Relaxed crystal structures

MnFe6Co5 (Cmmm), relaxed in r2SCAN:
{"group": "Cmmm", "cell": {"a": 4.027, "b": 12.09, "c": 5.694}, "sites": [["Mn", "2a", 0, 0, 0], ["Fe", "4l", 0, 0.5, 0.2558], ["Fe", "8n", 0, 0.169, 0.2528], ["Co", "2d", 0, 0, 0.5], ["Co", "4i", 0, 0.3345, 0], ["Co", "4j", 0, 0.3331, 0.5]]}
